Relaxed surfaces of Zr3GaC (Cmcm)

Miller indices refer to the conventional cell with roughly a = 3.4 Å, b = 11.6 Å, c = 9.1 Å. A slab's termination, or an adsorbate's site, needn't be the most stable one. Unless it was free, the lattice is the bulk crystal's, which may come from another functional.

A (010) slab (6 C, 6 Ga and 18 Zr atoms), relaxed in r2SCAN:
30
Lattice="3.4243 0 0 0 9.026 0 0 0 32.2435" pbc="T T F"
Ga 0 2.257 7.721
Zr 0 4.997 8.938
Zr 0 8.542 8.938
Zr 1.712 2.257 9.854
C 1.712 4.551 10.316
C 1.712 8.988 10.316
Zr 1.712 6.77 11
Zr 0 0.405 11.835
Zr 0 4.108 11.835
Ga 1.712 2.257 13.245
Ga 0 6.77 13.25
Zr 1.712 4.93 14.639
Zr 1.712 8.609 14.639
Zr 0 2.257 15.544
C 0 0 16.122
C 0 4.513 16.122
Zr 0 6.77 16.7
Zr 1.712 0.417 17.604
Zr 1.712 4.096 17.604
Ga 0 2.257 18.993
Ga 1.712 6.77 18.998
Zr 0 4.918 20.409
Zr 0 8.621 20.409
Zr 1.712 2.257 21.244
C 1.712 0.038 21.927
C 1.712 4.475 21.927
Zr 1.712 6.77 22.389
Zr 0 0.484 23.306
Zr 0 4.029 23.306
Ga 0 6.77 24.522

A (010) slab (6 C, 6 Ga and 18 Zr atoms), relaxed in r2SCAN with the first 14 atoms held:
30
Lattice="3.4243 0 0 0 9.026 0 0 0 30.9128" pbc="T T F"
Ga 0 6.77 11.836
Ga 1.712 2.257 11.885
Zr 1.712 4.939 13.264
Zr 1.712 8.6 13.264
Zr 0 2.257 14.165
C 0 0 14.742
C 0 4.513 14.742
Zr 0 6.77 15.32
Zr 1.712 0.426 16.221
Zr 1.712 4.087 16.221
Ga 0 2.257 17.649
Ga 1.712 6.77 17.6
Zr 0 4.939 19.028
Zr 0 8.6 19.028
Zr 0 5.052 7.597
Zr 0 8.488 7.597
Zr 1.712 2.257 8.478
C 1.712 4.524 8.933
C 1.712 9.015 8.933
Zr 1.712 6.77 9.598
Zr 0 0.423 10.468
Zr 0 4.09 10.468
Zr 1.712 2.257 19.939
C 1.712 0.01 20.505
C 1.712 4.503 20.505
Zr 1.712 6.77 20.992
Zr 0 0.411 22.02
Zr 0 4.103 22.02
Ga 0 6.77 23.123
Ga 1.712 2.257 23.205

A (011) slab (6 C, 6 Ga and 18 Zr atoms), relaxed in r2SCAN:
30
Lattice="3.4243 0 0 0 14.6412 0 0 0 24.948" pbc="T T F"
Zr 0 13.681 7.695
Zr 1.712 11.022 7.795
Zr 0 3.054 8.407
C 1.712 4.462 8.801
Ga 1.712 0.841 8.973
Ga 1.712 8.265 8.954
C 0 11.879 8.978
Zr 0 5.93 9.38
Zr 1.712 12.76 10.273
Zr 0 10.043 10.393
Zr 1.712 3.57 11.012
Zr 0 0.822 11.25
Zr 1.712 7.654 11.842
Ga 0 5.388 12.347
C 1.712 1.756 12.474
C 0 9.077 12.474
Ga 0 12.766 12.601
Zr 1.712 10.5 13.106
Zr 0 2.691 13.698
Zr 1.712 14.584 13.936
Zr 0 8.111 14.555
Zr 1.712 5.393 14.675
Zr 0 12.224 15.568
Ga 1.712 2.672 15.975
C 0 6.275 15.97
Ga 1.712 9.888 15.994
C 1.712 13.691 16.147
Zr 0 0.459 16.541
Zr 1.712 7.131 17.153
Zr 0 4.473 17.253

A (130) slab (8 C, 8 Ga and 24 Zr atoms), relaxed in r2SCAN:
40
Lattice="7.7205 0 0 0 9.026 0 0 0 23.9154" pbc="T T F"
Ga 2.032 6.77 7.612
Zr 7.578 4.899 7.898
Zr 4.912 6.77 7.875
Zr 7.578 8.64 7.898
C 5.434 0.005 8.136
C 5.434 4.508 8.136
Zr 3.221 0.426 8.504
Ga 0.992 2.257 8.482
Zr 3.221 4.087 8.504
Zr 5.868 2.257 8.643
Ga 7.707 6.77 9.973
Zr 2.86 6.77 10.342
Zr 5.46 4.952 10.43
Zr 5.46 8.587 10.43
C 3.181 0.018 10.724
C 3.181 4.495 10.724
Zr 0.943 0.44 10.908
Zr 0.943 4.073 10.908
Zr 3.678 2.257 11.103
Ga 6.472 2.257 11.341
Ga 5.299 6.77 12.574
Zr 0.373 6.77 12.812
Zr 3.107 4.953 13.008
Zr 3.107 8.586 13.008
C 0.869 4.531 13.191
C 0.869 9.008 13.191
Zr 6.311 0.439 13.486
Zr 6.311 4.074 13.486
Zr 1.191 2.257 13.573
Ga 4.064 2.257 13.942
Zr 5.903 6.77 15.272
Zr 0.829 4.939 15.412
Ga 3.058 6.77 15.433
Zr 0.829 8.6 15.412
C 6.337 4.518 15.78
C 6.337 9.021 15.78
Zr 4.193 0.386 16.017
Zr 6.859 2.257 16.04
Zr 4.193 4.127 16.017
Ga 2.018 2.257 16.304

A (001) slab (4 C, 4 Ga and 12 Zr atoms), relaxed in r2SCAN with the first 10 atoms held:
20
Lattice="3.4243 0 0 1.7121 5.764 0 0 0 31.2212" pbc="T T F"
Ga 3.424 2.906 12.013
Zr 1.712 5.186 12.013
Zr 1.712 1.478 13.844
C 0 0 14.27
Zr 3.424 4.286 14.695
Zr 3.424 0.578 16.526
Ga 1.712 2.858 16.526
Zr 3.424 4.286 18.357
C 0 0 18.783
Zr 1.712 1.478 19.208
Ga 1.712 2.815 7.51
Zr 3.424 0.502 7.623
Zr 3.424 4.259 9.309
C 3.424 0.003 9.781
Zr 1.712 1.466 10.213
Zr 1.712 5.17 21.023
Ga 3.424 2.877 21.075
Zr 1.712 1.39 22.855
C 1.712 5.669 23.358
Zr 3.423 4.244 23.66

A (021) slab (6 C, 6 Ga and 18 Zr atoms), relaxed in r2SCAN with the first 13 atoms held:
30
Lattice="3.4243 0 0 1.7121 10.7095 0 0 0 29.637" pbc="T T F"
Zr 1.712 1.964 12.358
Zr 1.712 7.359 12.421
Ga 3.424 9.671 12.639
Zr 3.424 4.614 13.105
C 3.424 2.401 13.833
Zr 3.424 0.188 14.561
Ga 1.712 5.841 15.027
Zr 3.424 8.152 15.245
Zr 1.712 2.838 15.308
C 1.712 9.307 16.262
Zr 3.424 5.066 17.216
Zr 3.424 10.461 17.279
Ga 3.424 2.063 17.497
Zr 1.712 9.748 7.593
Ga 1.712 6.835 7.937
Zr 1.712 1.565 8.385
C 3.424 10.134 8.993
Zr 3.424 7.935 9.783
Ga 3.424 2.764 10.246
Zr 1.712 5.084 10.342
Zr 1.712 10.526 10.498
C 3.424 6.196 11.368
Zr 1.712 7.719 17.945
C 1.712 5.526 18.733
Zr 1.712 3.293 19.343
Ga 3.424 8.95 19.843
Zr 3.424 5.921 20.135
Zr 3.424 0.576 20.171
C 1.712 1.793 21.204
Zr 3.424 3.021 21.882

A (150) slab (12 C, 12 Ga and 36 Zr atoms), relaxed in r2SCAN:
60
Lattice="9.026 0 0 0 10.3203 0 0 0 25.5591" pbc="T T F"
Ga 2.257 5.567 7.639
Zr 6.77 1.414 7.713
Zr 0.432 3.316 7.823
Zr 4.081 3.316 7.823
C 0.02 1.091 8.026
C 4.493 1.091 8.026
Zr 4.895 9.246 8.27
Zr 8.644 9.246 8.27
Ga 6.77 7.075 8.589
Zr 2.257 0.798 8.658
Ga 2.257 8.244 8.919
Zr 6.77 4.132 9.441
Zr 0.408 6.145 9.683
Zr 4.105 6.145 9.683
C 4.518 3.905 9.913
C 9.021 3.905 9.913
Zr 4.943 1.632 10.259
Zr 8.597 1.632 10.259
Ga 6.77 9.698 10.331
Zr 2.257 3.53 10.394
Ga 2.257 0.879 11.412
Zr 6.77 7.034 11.45
Zr 0.464 8.93 11.48
Zr 4.049 8.93 11.48
C 0.017 6.709 11.851
C 4.496 6.709 11.851
Zr 4.913 4.453 12.101
Zr 8.626 4.453 12.101
Ga 6.77 2.289 12.341
Zr 2.257 6.389 12.397
Ga 2.257 3.675 13.218
Zr 6.77 9.896 13.162
Zr 0.4 1.511 13.458
Zr 4.113 1.511 13.458
C 4.53 9.576 13.708
C 9.009 9.576 13.708
Ga 6.77 5.085 14.147
Zr 4.977 7.355 14.079
Zr 8.562 7.355 14.079
Zr 2.257 9.251 14.109
Zr 6.77 2.434 15.165
Ga 2.257 6.587 15.228
Zr 0.43 4.333 15.301
Zr 4.083 4.333 15.301
C 0.005 2.059 15.646
C 4.508 2.059 15.646
Zr 4.921 10.14 15.876
Zr 8.618 10.14 15.876
Zr 2.257 1.833 16.118
Ga 6.77 8.041 16.64
Zr 6.77 5.166 16.902
Ga 2.257 9.21 16.97
Zr 0.382 7.039 17.289
Zr 4.131 7.039 17.289
C 4.533 4.873 17.533
C 9.006 4.873 17.533
Zr 4.945 2.649 17.736
Zr 8.594 2.649 17.736
Zr 2.257 4.551 17.846
Ga 6.77 0.397 17.92

A (023) slab (8 C, 8 Ga and 24 Zr atoms), relaxed in r2SCAN with the first 13 atoms held:
40
Lattice="3.4243 0 0 1.7121 19.5061 0 0 0 26.4677" pbc="T T F"
Ga 3.424 6.599 11.222
C 1.712 3.022 11.9
Ga 1.712 18.95 12.578
Zr 3.424 9.688 12.834
Zr 3.424 13.822 12.927
Zr 3.424 4.135 12.962
C 1.712 15.329 13.234
Zr 1.712 7.018 13.506
Zr 3.424 16.837 13.541
Zr 1.712 1.465 13.633
Ga 1.712 11.709 13.889
C 3.424 8.131 14.567
Ga 1.712 4.554 15.246
Zr 1.712 18.956 7.627
Zr 3.424 16.371 8.254
Ga 1.712 1.52 8.552
C 1.712 17.427 9.247
Ga 3.424 13.885 9.936
Zr 1.712 4.515 10.279
Zr 1.712 8.704 10.341
Zr 3.424 18.547 10.34
C 3.424 10.153 10.501
Zr 3.424 1.903 10.81
Zr 1.712 11.705 10.82
Zr 1.712 15.888 10.998
Zr 1.712 14.766 15.471
Zr 1.712 9.264 15.624
Zr 1.712 18.919 15.652
C 1.712 0.937 15.935
Zr 3.424 12.12 16.134
Zr 3.424 2.424 16.174
Zr 3.424 6.589 16.276
Ga 3.424 16.754 16.542
C 1.712 13.239 17.227
Ga 3.424 9.669 17.883
Zr 1.712 4.634 18.215
Zr 3.424 14.294 18.228
C 3.424 6.064 18.605
Zr 1.712 7.573 18.748
Zr 1.712 11.681 18.807
